Relaxed structures from a DFT study of interstitial H at the prismatic stacking fault on (11-20) in ZnO (P63mc)

They can include metastable forms and reference structures, such as a clean host or a free molecule. Learned potentials proposed many of the starting structures, and made any amorphous part.

A guest at one site (HO120Zn120, charge +1), relaxed in r2SCAN:
241
Lattice="10.4233 0 0 0 11.2085 0 -2.6058 0 24.4823" pbc="T T T"
O 3.007 0.942 0.694
Zn 5.349 0.94 0.694
O 8.331 0.938 0.694
Zn 10.278 0.929 0.694
H 2.033 1.001 0.694
O 0.601 4.666 0.694
Zn 2.572 4.689 0.694
O 5.823 4.672 0.694
Zn 7.803 4.677 0.694
Zn -0.019 6.54 0.694
Zn 5.195 6.544 0.694
O 8.428 6.541 0.694
O 3.214 6.55 0.694
Zn 2.572 10.077 0.694
Zn 7.767 10.243 0.694
O 0.605 10.298 0.694
O 5.763 10.272 0.694
O 0.62 1.853 2.285
O 5.766 1.871 2.321
Zn 7.77 1.887 2.346
Zn -0.027 3.736 2.314
O 8.419 3.734 2.313
O 3.22 3.783 2.322
Zn 5.201 3.772 2.323
Zn 2.586 7.446 2.335
O 0.611 7.476 2.309
O 5.826 7.466 2.313
Zn 7.805 7.466 2.319
Zn -0.029 9.339 2.318
O 3.218 9.326 2.341
Zn 5.198 9.323 2.343
O 8.417 9.345 2.308
Zn 2.582 1.985 2.526
Zn -0.022 0.93 3.936
O 8.424 0.94 3.926
O 0.616 4.663 3.922
O 5.834 4.67 3.939
Zn 7.813 4.678 3.947
Zn -0.01 6.538 3.938
Zn 5.213 6.54 3.949
O 8.438 6.543 3.931
O 3.234 6.551 3.947
O 0.606 10.274 3.925
O 5.831 10.27 3.934
Zn 7.81 10.272 3.945
O 3.227 0.921 3.977
Zn 5.207 0.919 3.974
Zn 2.59 4.704 3.972
Zn 2.578 10.265 3.959
O 0.623 1.863 5.538
O 8.445 3.74 5.55
O 0.629 7.468 5.545
O 8.445 9.345 5.549
Zn 2.597 1.874 5.612
O 5.841 1.867 5.559
Zn 7.819 1.875 5.569
Zn -0.003 3.734 5.559
O 3.232 3.736 5.552
Zn 5.212 3.735 5.567
Zn 2.605 7.483 5.575
O 5.843 7.471 5.554
Zn 7.82 7.477 5.563
Zn -0.002 9.334 5.561
O 3.235 9.347 5.558
Zn 5.212 9.334 5.57
Zn 0.005 0.922 7.171
O 3.248 0.936 7.189
Zn 5.224 0.923 7.185
O 8.455 0.941 7.167
O 0.64 4.661 7.161
Zn 2.614 4.683 7.181
O 5.849 4.663 7.169
Zn 7.825 4.682 7.175
Zn 0.008 6.527 7.171
O 3.246 6.545 7.17
Zn 5.222 6.528 7.177
O 8.457 6.545 7.166
O 0.638 10.267 7.162
Zn 2.613 10.282 7.185
O 5.851 10.268 7.169
Zn 7.826 10.284 7.176
O 0.655 1.86 8.773
Zn 2.629 1.88 8.818
O 5.87 1.862 8.784
Zn 7.845 1.878 8.805
Zn 0.025 3.728 8.799
O 3.263 3.744 8.781
Zn 5.238 3.728 8.805
O 8.474 3.745 8.777
O 0.656 7.463 8.775
Zn 2.631 7.48 8.806
O 5.869 7.464 8.78
Zn 7.844 7.481 8.802
Zn 0.026 9.33 8.8
O 3.264 9.345 8.784
Zn 5.239 9.33 8.806
O 8.475 9.348 8.778
Zn 0.049 0.967 10.381
O 3.294 0.991 10.393
Zn 5.263 0.969 10.389
O 8.504 0.991 10.387
O 0.686 4.611 10.383
Zn 2.655 4.637 10.386
O 5.898 4.612 10.388
Zn 7.867 4.636 10.384
Zn 0.049 6.572 10.382
O 3.293 6.596 10.389
Zn 5.262 6.573 10.386
O 8.504 6.596 10.387
O 0.687 10.216 10.383
Zn 2.657 10.238 10.388
O 5.898 10.216 10.388
Zn 7.868 10.239 10.385
O 0.688 0.992 12.246
O 0.688 6.596 12.247
Zn 2.658 0.965 12.263
O 5.901 0.992 12.253
Zn 7.871 0.966 12.26
Zn 0.052 4.637 12.256
O 3.294 4.611 12.251
Zn 5.264 4.637 12.26
O 8.506 4.611 12.25
Zn 2.658 6.571 12.26
O 5.9 6.597 12.251
Zn 7.87 6.571 12.259
Zn 0.053 10.24 12.255
O 3.295 10.214 12.252
Zn 5.265 10.24 12.26
O 8.506 10.214 12.25
Zn 0.032 1.878 13.834
Zn 5.246 1.878 13.842
Zn 2.639 3.726 13.841
Zn 7.851 3.726 13.841
Zn 0.033 7.481 13.838
Zn 5.245 7.481 13.842
Zn 2.639 9.329 13.842
Zn 7.851 9.33 13.841
O 3.271 1.861 13.858
O 8.481 1.86 13.859
O 0.664 3.744 13.855
O 5.876 3.744 13.859
O 3.27 7.463 13.859
O 8.481 7.463 13.859
O 0.664 9.347 13.854
O 5.876 9.348 13.859
O 0.651 0.938 15.46
Zn 2.627 0.922 15.465
O 5.863 0.94 15.47
Zn 7.837 0.922 15.469
Zn 0.019 4.681 15.464
O 3.257 4.663 15.468
Zn 5.232 4.681 15.469
O 8.468 4.662 15.471
O 0.651 6.543 15.466
Zn 2.626 6.527 15.468
O 5.863 6.544 15.471
Zn 7.837 6.527 15.469
Zn 0.02 10.283 15.463
O 3.257 10.267 15.469
Zn 5.232 10.284 15.469
O 8.468 10.267 15.471
Zn 0.013 1.873 17.06
O 3.252 1.867 17.081
Zn 5.229 1.872 17.076
O 8.46 1.865 17.09
O 0.644 3.737 17.082
Zn 2.622 3.733 17.075
O 5.856 3.739 17.088
Zn 7.833 3.733 17.08
Zn 0.015 7.474 17.073
O 3.251 7.469 17.085
Zn 5.228 7.475 17.079
O 8.461 7.469 17.088
O 0.645 9.339 17.079
Zn 2.622 9.335 17.076
O 5.856 9.342 17.087
Zn 7.833 9.336 17.079
O 0.64 0.929 18.681
Zn 2.618 0.931 18.683
O 5.848 0.934 18.704
Zn 7.823 0.931 18.695
O -1.968 4.667 18.708
Zn 0.009 4.673 18.686
O 3.241 4.669 18.702
Zn 5.219 4.673 18.693
O 0.638 6.537 18.699
Zn 2.616 6.537 18.691
O 5.849 6.539 18.705
Zn 7.826 6.535 18.695
O -1.97 10.273 18.707
Zn 0.007 10.272 18.682
O 3.243 10.274 18.702
Zn 5.22 10.274 18.692
O -1.983 1.865 20.333
Zn -0.009 1.87 20.258
O 3.234 1.87 20.314
Zn 5.213 1.872 20.303
O 0.625 3.732 20.319
Zn 2.605 3.737 20.305
O 5.839 3.737 20.323
Zn 7.814 3.737 20.311
O -1.978 7.47 20.326
Zn -0.001 7.479 20.295
O 3.237 7.474 20.318
Zn 5.214 7.473 20.309
O 0.628 9.344 20.313
Zn 2.606 9.337 20.302
O 5.839 9.342 20.323
Zn 7.815 9.336 20.309
O 0.621 0.92 21.893
Zn 2.601 0.92 21.897
O 5.818 0.939 21.946
Zn 7.795 0.931 21.934
O -1.99 4.664 21.948
Zn -0.016 4.702 21.897
O 3.228 4.671 21.933
Zn 5.207 4.676 21.924
O 0.627 6.549 21.924
Zn 2.607 6.541 21.922
O 5.832 6.541 21.941
Zn 7.807 6.539 21.932
O -2 10.275 21.946
Zn -0.028 10.263 21.911
O 3.225 10.271 21.937
Zn 5.204 10.271 21.926
Zn -0.024 1.985 23.344
Zn 5.164 1.886 23.525
O 0.614 3.783 23.549
Zn 2.595 3.772 23.548
Zn -0.02 7.445 23.536
O 0.612 9.325 23.53
Zn 2.592 9.323 23.528
O -1.985 1.853 23.585
O 3.16 1.871 23.55
O 5.813 3.734 23.558
Zn 7.79 3.737 23.556
O -1.995 7.477 23.561
O 3.22 7.467 23.558
Zn 5.199 7.466 23.552
O 5.811 9.345 23.564
Zn 7.788 9.339 23.552

A guest at one site (HO120Zn120, charge +1), relaxed in r2SCAN:
241
Lattice="10.4233 0 0 0 11.2085 0 -2.6058 0 24.4823" pbc="T T T"
O 3.298 0.787 0.42
Zn -0.049 0.929 0.678
O 8.397 0.941 0.697
Zn 5.378 0.958 0.73
O 0.607 4.675 0.691
Zn 2.578 4.71 0.687
O 5.814 4.676 0.696
Zn 7.791 4.686 0.697
Zn 5.194 6.547 0.696
O 8.428 6.547 0.695
Zn -0.02 6.551 0.693
O 3.214 6.565 0.695
O 0.552 10.263 0.707
O 5.825 10.27 0.702
Zn 7.812 10.259 0.698
Zn 2.471 10.082 0.771
O 0.613 1.855 2.291
O 5.822 1.886 2.349
Zn 7.818 1.88 2.336
Zn -0.031 3.749 2.305
O 3.223 3.736 2.287
O 8.425 3.744 2.311
Zn 5.212 3.762 2.322
Zn 2.589 7.442 2.344
O 0.614 7.467 2.318
O 5.821 7.466 2.318
Zn 7.797 7.461 2.323
Zn -0.052 9.317 2.349
Zn 5.21 9.334 2.327
O 8.408 9.337 2.325
O 3.226 9.318 2.355
Zn 2.518 1.973 2.493
Zn -0.026 0.915 3.944
O 3.23 0.918 3.914
O 8.431 0.933 3.935
O 0.628 4.652 3.919
O 5.831 4.668 3.939
Zn 7.81 4.672 3.948
Zn -0.009 6.524 3.942
O 3.234 6.528 3.945
Zn 5.214 6.539 3.95
O 8.44 6.536 3.933
O 0.616 10.266 3.933
O 5.824 10.268 3.94
Zn 5.218 0.923 3.964
Zn 2.602 4.679 3.951
Zn 2.587 10.254 3.971
Zn 7.801 10.27 3.954
O 0.636 1.854 5.534
O 3.235 3.721 5.539
O 8.449 3.734 5.549
O 0.631 7.459 5.547
Zn 2.609 1.858 5.583
O 5.838 1.861 5.561
Zn 7.816 1.871 5.57
Zn 0.002 3.724 5.555
Zn 5.216 3.73 5.566
Zn 2.607 7.468 5.572
O 5.845 7.466 5.557
Zn 7.822 7.471 5.564
Zn -0.001 9.324 5.568
O 3.236 9.335 5.565
Zn 5.215 9.329 5.573
O 8.447 9.34 5.554
Zn 0.009 0.917 7.17
O 3.248 0.928 7.17
Zn 5.225 0.915 7.187
O 8.458 0.937 7.167
O 0.642 4.653 7.158
Zn 2.617 4.67 7.17
O 5.852 4.657 7.169
Zn 7.828 4.677 7.174
Zn 0.01 6.518 7.173
O 3.247 6.533 7.169
Zn 5.223 6.522 7.178
O 8.459 6.54 7.167
O 0.638 10.262 7.166
Zn 2.612 10.273 7.189
O 5.853 10.262 7.173
Zn 7.828 10.28 7.179
O 0.657 1.854 8.772
Zn 2.631 1.872 8.807
O 5.87 1.857 8.784
Zn 7.846 1.874 8.805
Zn 0.027 3.723 8.799
O 3.263 3.737 8.775
Zn 5.239 3.723 8.805
O 8.475 3.741 8.778
O 0.657 7.458 8.775
Zn 2.632 7.472 8.804
O 5.87 7.459 8.781
Zn 7.845 7.476 8.803
Zn 0.025 9.324 8.805
O 3.264 9.338 8.787
Zn 5.239 9.324 8.809
O 8.474 9.344 8.782
Zn 0.05 0.965 10.382
O 3.292 0.986 10.387
Zn 5.262 0.965 10.389
O 8.504 0.989 10.388
O 0.686 4.607 10.384
Zn 2.656 4.63 10.383
O 5.898 4.608 10.389
Zn 7.868 4.632 10.385
Zn 0.049 6.568 10.383
O 3.292 6.589 10.387
Zn 5.262 6.569 10.387
O 8.503 6.593 10.387
O 0.686 10.213 10.387
Zn 2.655 10.233 10.391
O 5.897 10.213 10.391
Zn 7.867 10.236 10.388
O 0.687 0.993 12.248
O 3.292 4.606 12.249
O 0.687 6.594 12.249
Zn 2.656 0.965 12.26
O 5.899 0.992 12.253
Zn 7.869 0.966 12.26
Zn 0.051 4.634 12.257
Zn 5.262 4.635 12.26
O 8.505 4.608 12.251
Zn 2.657 6.567 12.259
O 5.899 6.595 12.252
Zn 7.869 6.569 12.26
Zn 0.051 10.241 12.259
O 3.293 10.214 12.254
Zn 5.263 10.24 12.263
O 8.504 10.214 12.253
Zn 0.031 1.877 13.839
Zn 5.243 1.878 13.842
Zn 2.637 3.726 13.842
Zn 7.849 3.727 13.843
Zn 0.031 7.481 13.838
Zn 5.243 7.482 13.842
Zn 2.637 9.329 13.844
Zn 7.849 9.33 13.844
O 3.268 1.86 13.858
O 8.479 1.86 13.859
O 0.661 3.744 13.858
O 5.874 3.744 13.861
O 3.267 7.463 13.857
O 8.479 7.464 13.858
O 0.661 9.348 13.859
O 5.874 9.348 13.862
O 0.647 0.942 15.47
Zn 2.623 0.925 15.468
O 5.859 0.942 15.472
Zn 7.834 0.925 15.47
Zn 0.017 4.683 15.467
O 3.253 4.666 15.469
Zn 5.229 4.684 15.469
O 8.465 4.666 15.471
O 0.647 6.546 15.469
Zn 2.623 6.53 15.469
O 5.859 6.547 15.472
Zn 7.834 6.53 15.47
Zn 0.017 10.286 15.467
O 3.253 10.269 15.471
Zn 5.228 10.287 15.47
O 8.465 10.269 15.472
Zn 0.011 1.877 17.074
O 3.246 1.871 17.084
Zn 5.224 1.877 17.077
O 8.458 1.87 17.088
O 0.641 3.742 17.087
Zn 2.619 3.738 17.078
O 5.852 3.743 17.088
Zn 7.829 3.738 17.08
Zn 0.011 7.478 17.075
O 3.246 7.474 17.085
Zn 5.224 7.48 17.079
O 8.458 7.474 17.088
O 0.64 9.345 17.087
Zn 2.618 9.34 17.08
O 5.851 9.347 17.089
Zn 7.828 9.34 17.08
O 0.632 0.94 18.704
Zn 2.61 0.937 18.688
O 5.843 0.942 18.705
Zn 7.82 0.94 18.694
O -1.974 4.675 18.707
Zn 0.003 4.678 18.69
O 3.238 4.677 18.703
Zn 5.216 4.679 18.693
O 0.632 6.544 18.704
Zn 2.611 6.545 18.694
O 5.844 6.545 18.706
Zn 7.821 6.542 18.695
O -1.977 10.281 18.707
Zn 0 10.283 18.686
O 3.236 10.281 18.706
Zn 5.214 10.283 18.693
O -1.978 1.873 20.328
Zn -0.002 1.873 20.298
O 3.221 1.879 20.318
Zn 5.2 1.881 20.302
O 0.619 3.742 20.326
Zn 2.598 3.749 20.306
O 5.835 3.743 20.323
Zn 7.812 3.743 20.311
O -1.984 7.483 20.322
Zn -0.008 7.492 20.296
O 3.23 7.485 20.32
Zn 5.207 7.482 20.309
Zn 2.6 9.35 20.311
Zn 7.803 9.346 20.307
O 0.621 9.359 20.322
O 5.828 9.351 20.325
O 5.807 0.939 21.934
Zn 7.775 0.931 21.91
Zn 2.601 0.952 21.92
O -1.988 4.681 21.94
Zn -0.013 4.724 21.9
O 3.215 4.682 21.934
Zn 5.192 4.686 21.919
O 5.827 6.549 21.94
O 0.621 6.576 21.932
Zn 2.6 6.552 21.925
Zn 7.803 6.552 21.928
O -2.002 10.282 21.944
Zn -0.033 10.276 21.915
O 3.201 10.286 21.949
Zn 5.181 10.278 21.928
O 0.607 0.948 21.967
Zn -0.141 2.05 23.407
Zn 5.206 1.885 23.539
O 0.617 3.802 23.548
Zn 2.601 3.754 23.548
Zn 7.761 3.782 23.547
Zn -0.013 7.484 23.543
Zn 7.773 9.334 23.535
O -2.056 1.889 23.553
O 3.218 1.881 23.556
O 5.798 3.757 23.557
O -1.99 7.481 23.56
O 3.212 7.474 23.561
Zn 5.191 7.47 23.553
Zn 2.598 9.334 23.557
O 5.805 9.344 23.553
O 0.604 9.377 23.574
H 0.945 0.324 24.079

A guest at one site (HO120Zn120, charge +1), relaxed in r2SCAN:
241
Lattice="10.4233 0 0 0 11.2085 0 -2.6058 0 24.4823" pbc="T T T"
Zn 2.617 4.665 0.645
Zn 0.013 0.929 0.679
O 3.25 0.924 0.676
Zn 5.227 0.926 0.672
O 8.46 0.931 0.689
O 0.642 4.668 0.695
O 5.855 4.668 0.676
Zn 7.831 4.669 0.674
Zn 0.011 6.536 0.681
O 3.245 6.53 0.69
Zn 5.225 6.533 0.674
O 8.458 6.535 0.692
O 0.641 10.271 0.694
Zn 2.618 10.268 0.671
O 5.855 10.27 0.688
Zn 7.832 10.272 0.679
O 0.638 1.865 2.311
Zn 2.613 1.854 2.275
O 5.845 1.861 2.304
Zn 7.823 1.863 2.293
Zn 0.002 3.727 2.292
O 3.245 3.723 2.275
Zn 5.226 3.727 2.272
O 8.454 3.731 2.303
O 0.634 7.466 2.314
Zn 2.61 7.473 2.287
O 5.841 7.464 2.305
Zn 7.818 7.473 2.292
Zn 0.002 9.336 2.297
O 3.242 9.33 2.297
Zn 5.221 9.332 2.289
O 8.45 9.337 2.308
Zn 2.565 4.719 3.788
Zn -0.007 0.927 3.907
O 3.239 0.906 3.896
Zn 5.22 0.909 3.9
O 8.445 0.929 3.92
O 0.616 4.667 3.94
O 5.857 4.676 3.889
Zn 7.842 4.679 3.901
Zn -0.016 6.547 3.918
O 3.222 6.542 3.939
Zn 5.207 6.538 3.91
O 8.436 6.549 3.932
Zn 2.601 10.245 3.901
O 0.625 10.271 3.928
O 5.836 10.253 3.924
Zn 7.814 10.268 3.914
O 3.319 3.622 5.346
Zn 2.558 1.734 5.507
O 5.853 1.825 5.535
Zn 7.837 1.85 5.538
Zn 5.378 3.701 5.488
Zn 2.575 7.483 5.541
O 5.798 7.459 5.549
Zn 7.774 7.488 5.528
Zn -0.018 9.345 5.537
Zn 5.193 9.336 5.538
O 8.429 9.343 5.547
O 0.608 1.87 5.552
Zn -0.016 3.736 5.55
O 8.424 3.742 5.552
O 0.603 7.467 5.553
O 3.213 9.344 5.551
H 3.1 4.077 6.166
O 5.786 4.652 7.143
Zn -0.11 6.593 7.149
Zn -0.028 0.914 7.166
Zn 5.199 0.915 7.155
O 8.427 0.937 7.172
O 3.217 0.956 7.162
O 0.525 4.689 7.21
Zn 7.782 4.684 7.162
Zn 5.193 6.53 7.166
O 3.202 6.603 7.207
O 8.365 6.559 7.167
O 0.612 10.263 7.165
Zn 2.585 10.287 7.157
O 5.822 10.262 7.159
Zn 7.798 10.278 7.159
Zn 2.288 5.057 7.786
O 0.611 1.859 8.775
Zn 2.581 1.871 8.791
O 5.806 1.863 8.77
Zn 7.781 1.858 8.797
Zn -0.098 3.683 8.848
Zn 5.204 3.731 8.791
O 8.378 3.742 8.784
O 3.207 3.759 8.819
O 0.627 7.456 8.772
O 5.804 7.465 8.786
Zn 7.779 7.492 8.816
Zn -0.017 9.338 8.799
O 8.434 9.348 8.781
O 3.243 9.416 8.795
Zn 5.223 9.351 8.802
Zn 2.6 7.601 8.878
Zn 0.007 0.965 10.391
O 3.25 1.042 10.398
Zn 5.221 0.984 10.395
O 8.464 1.002 10.385
O 0.655 4.602 10.376
O 5.829 4.612 10.389
Zn 7.798 4.641 10.399
Zn 0.006 6.574 10.387
O 3.227 6.568 10.381
Zn 5.204 6.572 10.394
O 8.463 6.592 10.38
O 0.651 10.215 10.384
O 5.865 10.234 10.389
Zn 7.834 10.247 10.39
Zn 2.616 10.294 10.404
Zn 2.621 4.567 10.511
O 0.658 1 12.246
O 8.465 4.613 12.248
O 0.653 6.597 12.242
O 5.867 6.608 12.245
O 8.477 10.222 12.248
Zn 2.626 0.989 12.283
O 5.87 1.01 12.251
Zn 7.839 0.973 12.267
Zn 0.006 4.647 12.271
O 3.279 4.628 12.311
Zn 5.253 4.649 12.288
Zn 2.622 6.589 12.277
Zn 7.839 6.582 12.264
Zn 0.022 10.248 12.268
O 3.268 10.24 12.254
Zn 5.24 10.257 12.27
Zn 0.011 1.88 13.852
O 3.251 1.87 13.873
Zn 5.227 1.884 13.859
O 8.461 1.863 13.858
O 0.639 3.75 13.854
Zn 2.611 3.727 13.896
O 5.861 3.749 13.871
Zn 7.835 3.728 13.86
Zn 0.012 7.488 13.85
O 3.25 7.479 13.857
Zn 5.226 7.492 13.853
O 8.461 7.469 13.853
Zn 2.621 9.347 13.852
Zn 7.832 9.338 13.851
O 0.646 9.352 13.854
O 5.857 9.357 13.856
O 0.642 0.944 15.466
Zn 2.617 0.925 15.491
O 5.854 0.944 15.472
Zn 7.829 0.925 15.482
Zn 0.01 4.687 15.483
O 3.249 4.677 15.489
Zn 5.224 4.689 15.491
O 8.46 4.67 15.471
Zn 2.618 6.54 15.483
Zn 7.828 6.534 15.479
O 0.642 6.55 15.463
O 5.853 6.553 15.466
Zn 0.012 10.288 15.479
O 3.249 10.273 15.472
Zn 5.224 10.289 15.483
O 8.46 10.27 15.468
Zn 0.017 1.873 17.089
O 3.253 1.871 17.091
Zn 5.231 1.875 17.094
O 8.464 1.869 17.086
O 0.646 3.74 17.082
Zn 2.623 3.736 17.103
O 5.859 3.741 17.09
Zn 7.836 3.735 17.092
Zn 0.018 7.479 17.088
O 3.253 7.476 17.087
Zn 5.231 7.48 17.092
O 8.464 7.473 17.084
O 0.646 9.345 17.082
Zn 2.624 9.341 17.093
O 5.859 9.346 17.085
Zn 7.836 9.34 17.09
O 0.65 0.934 18.699
Zn 2.627 0.933 18.707
O 5.862 0.935 18.704
Zn 7.839 0.934 18.705
O -1.956 4.672 18.705
Zn 0.021 4.674 18.702
O 3.257 4.675 18.709
Zn 5.234 4.674 18.709
O 0.65 6.54 18.699
Zn 2.628 6.54 18.705
O 5.862 6.541 18.703
Zn 7.839 6.539 18.705
O -1.956 10.276 18.704
Zn 0.021 10.276 18.703
O 3.256 10.277 18.704
Zn 5.234 10.277 18.706
O -1.955 1.869 20.321
Zn 0.023 1.867 20.314
O 3.258 1.869 20.321
Zn 5.235 1.868 20.32
O 0.651 3.733 20.313
Zn 2.629 3.735 20.319
O 5.864 3.735 20.321
Zn 7.841 3.736 20.319
O -1.954 7.473 20.321
Zn 0.023 7.472 20.316
O 3.258 7.474 20.32
Zn 5.235 7.473 20.319
O 0.652 9.338 20.316
Zn 2.629 9.34 20.318
O 5.863 9.34 20.32
Zn 7.841 9.34 20.319
O 0.651 0.927 21.93
Zn 2.628 0.93 21.93
O 5.863 0.931 21.937
Zn 7.84 0.932 21.932
O -1.956 4.671 21.939
Zn 0.02 4.67 21.92
O 3.258 4.672 21.934
Zn 5.235 4.67 21.932
O 0.65 6.535 21.935
Zn 2.628 6.537 21.93
O 5.862 6.537 21.938
Zn 7.839 6.538 21.933
O -1.956 10.273 21.939
Zn 0.022 10.27 21.929
O 3.257 10.273 21.937
Zn 5.234 10.273 21.933
Zn 0.018 1.861 23.536
Zn 5.232 1.865 23.546
O 0.649 3.726 23.536
Zn 2.627 3.73 23.535
Zn 7.836 3.733 23.546
Zn 0.018 7.469 23.544
Zn 5.23 7.471 23.547
Zn 2.625 9.337 23.544
Zn 7.836 9.338 23.547
O -1.959 1.867 23.557
O 3.255 1.865 23.552
O 5.86 3.732 23.553
O -1.959 7.47 23.558
O 3.253 7.471 23.554
O 0.647 9.333 23.55
O 5.859 9.337 23.555

A guest at one site (HO120Zn120, charge +1), relaxed in r2SCAN:
241
Lattice="10.4233 0 0 0 11.2085 0 -2.6058 0 24.4823" pbc="T T T"
Zn 0.008 0.928 0.682
O 3.244 0.918 0.688
Zn 5.222 0.927 0.673
O 8.455 0.928 0.691
O 0.64 4.662 0.696
Zn 2.617 4.656 0.677
O 5.851 4.665 0.688
Zn 7.828 4.665 0.68
Zn 0.009 6.528 0.678
O 3.245 6.523 0.676
Zn 5.222 6.531 0.673
O 8.456 6.532 0.691
O 0.635 10.269 0.689
Zn 2.611 10.263 0.665
O 5.847 10.269 0.686
Zn 7.824 10.27 0.674
Zn 2.609 1.846 2.288
O 0.633 1.856 2.317
O 5.84 1.859 2.304
Zn 7.818 1.865 2.291
Zn 0.003 3.725 2.297
O 3.241 3.708 2.3
Zn 5.22 3.728 2.29
O 8.45 3.73 2.309
O 0.625 7.463 2.313
Zn 2.601 7.46 2.269
O 5.843 7.471 2.299
Zn 7.82 7.469 2.293
Zn -0.006 9.329 2.284
O 3.227 9.326 2.297
Zn 5.205 9.332 2.284
O 8.442 9.338 2.307
Zn -0.013 0.924 3.915
O 3.224 0.916 3.942
Zn 5.207 0.934 3.908
O 8.438 0.929 3.923
Zn 2.6 4.632 3.898
O 0.625 4.655 3.933
O 5.839 4.664 3.917
Zn 7.817 4.666 3.913
Zn -0.014 6.519 3.911
O 3.239 6.492 3.875
Zn 5.22 6.53 3.897
O 8.436 6.538 3.928
O 0.609 10.263 3.926
Zn 2.581 10.264 3.885
O 5.807 10.271 3.92
Zn 7.782 10.28 3.893
Zn 2.57 1.891 5.487
O 5.849 1.889 5.516
Zn 7.835 1.883 5.522
Zn -0.007 3.731 5.547
O 8.443 3.748 5.549
Zn 5.206 3.753 5.531
Zn 2.59 7.366 5.461
O 0.615 7.473 5.545
O 5.802 7.465 5.54
Zn 7.778 7.455 5.534
Zn -0.11 9.308 5.472
O 3.215 9.276 5.49
Zn 5.207 9.339 5.533
O 8.366 9.34 5.535
O 0.617 1.846 5.563
O 3.222 3.733 5.557
Zn 2.297 9.643 7.085
Zn -0.026 0.924 7.173
O 8.418 0.947 7.168
Zn 5.386 0.995 7.163
O 3.326 1.151 7.247
O 0.618 4.669 7.163
Zn 2.589 4.695 7.154
O 5.824 4.672 7.158
Zn 7.802 4.687 7.155
Zn -0.026 6.531 7.159
Zn 5.187 6.532 7.157
O 3.203 6.573 7.159
O 8.425 6.557 7.163
O 0.506 10.221 7.155
O 5.794 10.297 7.152
Zn 7.79 10.285 7.156
H 3.179 0.238 7.526
O 3.203 9.37 8.741
O 0.617 1.869 8.781
O 5.864 1.901 8.81
Zn 7.844 1.901 8.815
Zn -0.011 3.756 8.798
O 3.249 3.831 8.799
Zn 5.229 3.768 8.808
O 8.445 3.77 8.779
Zn 2.602 7.432 8.838
O 0.628 7.478 8.772
O 5.809 7.477 8.77
Zn 7.786 7.471 8.794
Zn 5.204 9.347 8.78
O 8.382 9.353 8.783
Zn -0.092 9.314 8.852
Zn 2.554 2.036 8.952
Zn 0.004 0.974 10.397
O 3.256 0.995 10.387
Zn 5.233 0.987 10.395
O 8.465 0.992 10.392
O 0.663 4.625 10.384
O 5.872 4.642 10.397
Zn 2.63 4.691 10.421
Zn 7.84 4.651 10.394
Zn 0.012 6.584 10.391
O 3.277 6.643 10.427
Zn 5.25 6.604 10.407
O 8.471 6.617 10.384
O 0.638 10.22 10.379
O 5.828 10.227 10.375
Zn 7.798 10.249 10.4
Zn 2.601 10.25 10.382
O 0.661 0.996 12.247
O 0.661 6.613 12.248
O 3.253 10.209 12.234
O 8.467 10.216 12.246
Zn 2.63 0.957 12.282
O 5.868 0.995 12.252
Zn 7.838 0.97 12.276
O 3.274 4.636 12.268
O 8.486 4.624 12.25
Zn 0.031 4.651 12.27
Zn 5.246 4.662 12.278
Zn 2.628 6.593 12.302
O 5.883 6.619 12.262
Zn 7.852 6.584 12.272
Zn 0.013 10.249 12.27
Zn 5.224 10.247 12.267
Zn 0.016 1.886 13.851
O 3.253 1.865 13.857
Zn 5.23 1.888 13.855
O 8.464 1.867 13.857
Zn 2.624 3.732 13.859
Zn 7.837 3.735 13.851
O 0.649 3.751 13.854
O 5.862 3.753 13.859
Zn 0.015 7.491 13.858
O 3.256 7.482 13.88
Zn 5.231 7.495 13.866
O 8.465 7.474 13.864
Zn 2.617 9.343 13.856
Zn 7.828 9.338 13.856
O 0.643 9.358 13.855
O 5.853 9.363 13.856
O 0.642 0.948 15.466
Zn 2.617 0.933 15.485
O 5.855 0.95 15.469
Zn 7.83 0.931 15.483
Zn 0.014 4.685 15.481
O 3.251 4.668 15.474
Zn 5.226 4.686 15.485
O 8.462 4.668 15.47
O 0.644 6.549 15.468
Zn 2.619 6.531 15.494
Zn 7.832 6.532 15.485
O 5.857 6.55 15.475
Zn 0.01 10.293 15.482
O 3.247 10.278 15.468
Zn 5.223 10.295 15.484
O 8.459 10.275 15.469
Zn 0.018 1.875 17.091
O 3.253 1.871 17.088
Zn 5.231 1.877 17.094
O 8.464 1.87 17.087
O 0.647 3.741 17.084
Zn 2.625 3.737 17.095
O 5.86 3.742 17.087
Zn 7.837 3.737 17.092
Zn 0.018 7.479 17.091
O 3.254 7.477 17.093
Zn 5.231 7.481 17.096
O 8.465 7.475 17.088
O 0.647 9.346 17.081
Zn 2.624 9.342 17.089
O 5.858 9.348 17.084
Zn 7.835 9.341 17.09
O 0.649 0.935 18.701
Zn 2.627 0.934 18.706
O 5.861 0.936 18.704
Zn 7.839 0.935 18.706
O -1.956 4.672 18.705
Zn 0.021 4.672 18.705
O 3.256 4.673 18.706
Zn 5.233 4.674 18.708
O 0.649 6.539 18.7
Zn 2.627 6.539 18.709
O 5.862 6.54 18.705
Zn 7.839 6.538 18.706
O -1.957 10.276 18.704
Zn 0.021 10.277 18.703
O 3.255 10.277 18.703
Zn 5.232 10.278 18.706
O -1.956 1.868 20.323
Zn 0.021 1.867 20.318
O 3.256 1.868 20.321
Zn 5.234 1.868 20.32
O 0.65 3.733 20.318
Zn 2.627 3.735 20.319
O 5.862 3.735 20.322
Zn 7.839 3.735 20.32
O -1.956 7.473 20.323
Zn 0.021 7.471 20.316
O 3.256 7.474 20.323
Zn 5.234 7.473 20.321
O 0.65 9.338 20.316
Zn 2.627 9.34 20.316
O 5.861 9.339 20.319
Zn 7.839 9.34 20.317
O 0.648 0.928 21.936
Zn 2.625 0.931 21.931
O 5.86 0.931 21.938
Zn 7.837 0.932 21.934
O -1.958 4.668 21.941
Zn 0.02 4.664 21.932
O 3.255 4.668 21.938
Zn 5.232 4.667 21.934
O 0.648 6.53 21.931
Zn 2.626 6.534 21.931
O 5.86 6.534 21.938
Zn 7.837 6.534 21.933
O -1.958 10.273 21.938
Zn 0.019 10.27 21.928
O 3.254 10.274 21.936
Zn 5.231 10.273 21.932
Zn 0.015 1.86 23.545
Zn 5.228 1.865 23.546
Zn 2.622 3.731 23.545
Zn 7.834 3.731 23.549
Zn 0.014 7.463 23.537
Zn 5.227 7.468 23.547
O 0.644 9.329 23.547
Zn 2.622 9.334 23.541
Zn 7.831 9.334 23.543
O -1.962 1.864 23.56
O 3.25 1.865 23.554
O 0.645 3.725 23.552
O 5.857 3.731 23.557
O -1.963 7.468 23.558
O 3.25 7.469 23.553
O 5.854 9.335 23.553
